Relaxed surfaces of GeBi2Te4 (R-3m)

Miller indices refer to the conventional cell with roughly a = 4.3 Å, c = 42.0 Å. A slab's termination, or an adsorbate's site, needn't be the most stable one. Unless it was free, the lattice is the bulk crystal's, which may come from another functional.

A (0001) slab (2 Bi, 1 Ge and 4 Te atoms), relaxed in RPBE:
7
Lattice="4.3604 0 0 -2.1802 3.7762 0 0 0 25.5797" pbc="T T F"
Te 0 0 7.149
Bi 0 2.517 8.92
Te 2.18 1.259 11.082
Ge 0 0 12.79
Te 0 2.517 14.498
Bi 2.18 1.259 16.66
Te 0 0 18.431

A (0001) slab with H added as an adsorbate (6 Bi, 3 Ge, 1 H and 12 Te atoms, net moment 1 μB), relaxed in RPBE with the first 15 atoms held:
22
Lattice="0 7.5524 0 -6.5405 3.7762 0 0 0 25.5797" pbc="T T F"
Te 0 0 5.899
Te -2.18 3.776 5.899
Te -4.36 7.552 5.899
Bi -4.36 2.517 7.67
Bi 0 2.517 7.67
Bi -2.18 6.294 7.67
Te -2.18 1.259 9.832
Te -4.36 5.035 9.832
Te 0 5.035 9.832
Ge 0 0 11.54
Ge -2.18 3.776 11.54
Ge -4.36 7.552 11.54
Te -4.36 2.517 13.248
Te 0 2.517 13.248
Te -2.18 6.294 13.248
Bi -4.365 5.037 15.333
Bi -6.469 8.787 15.429
Bi -2.123 8.761 15.426
Te -6.463 3.74 17.159
Te -4.289 7.503 17.158
Te -1.915 3.622 17.47
H -0.605 2.871 18.282

A (0001) slab with H added as an adsorbate (6 Bi, 3 Ge, 1 H and 12 Te atoms), relaxed in RPBE with the first 15 atoms held:
22
Lattice="0 7.5524 0 -6.5405 3.7762 0 0 0 25.5797" pbc="T T F"
Te 0 0 5.899
Te -2.18 3.776 5.899
Te -4.36 7.552 5.899
Bi -4.36 2.517 7.67
Bi 0 2.517 7.67
Bi -2.18 6.294 7.67
Te -2.18 1.259 9.832
Te -4.36 5.035 9.832
Te 0 5.035 9.832
Ge 0 0 11.54
Ge -2.18 3.776 11.54
Ge -4.36 7.552 11.54
Te -4.36 2.517 13.248
Te 0 2.517 13.248
Te -2.18 6.294 13.248
Bi -2.18 1.259 15.424
Bi 0 5.035 15.424
Bi -4.36 5.035 16.982
Te -1.705 3.502 17.423
Te -0.474 7.279 17.421
Te -4.361 8.101 17.423
H -4.358 5.037 18.799

A (0001) slab (6 Bi, 3 Ge and 12 Te atoms), relaxed in RPBE with the first 15 atoms held:
21
Lattice="0 7.5524 0 -6.5405 3.7762 0 0 0 25.5797" pbc="T T F"
Te 0 0 5.899
Te -2.18 3.776 5.899
Te -4.36 7.552 5.899
Bi -4.36 2.517 7.67
Bi 0 2.517 7.67
Bi -2.18 6.294 7.67
Te -2.18 1.259 9.832
Te -4.36 5.035 9.832
Te 0 5.035 9.832
Ge 0 0 11.54
Ge -2.18 3.776 11.54
Ge -4.36 7.552 11.54
Te -4.36 2.517 13.248
Te 0 2.517 13.248
Te -2.18 6.294 13.248
Bi -4.361 5.034 15.411
Bi -0.001 5.034 15.411
Bi -2.181 8.811 15.41
Te -2.181 3.776 17.181
Te -4.361 7.552 17.181
Te -0.001 7.552 17.181
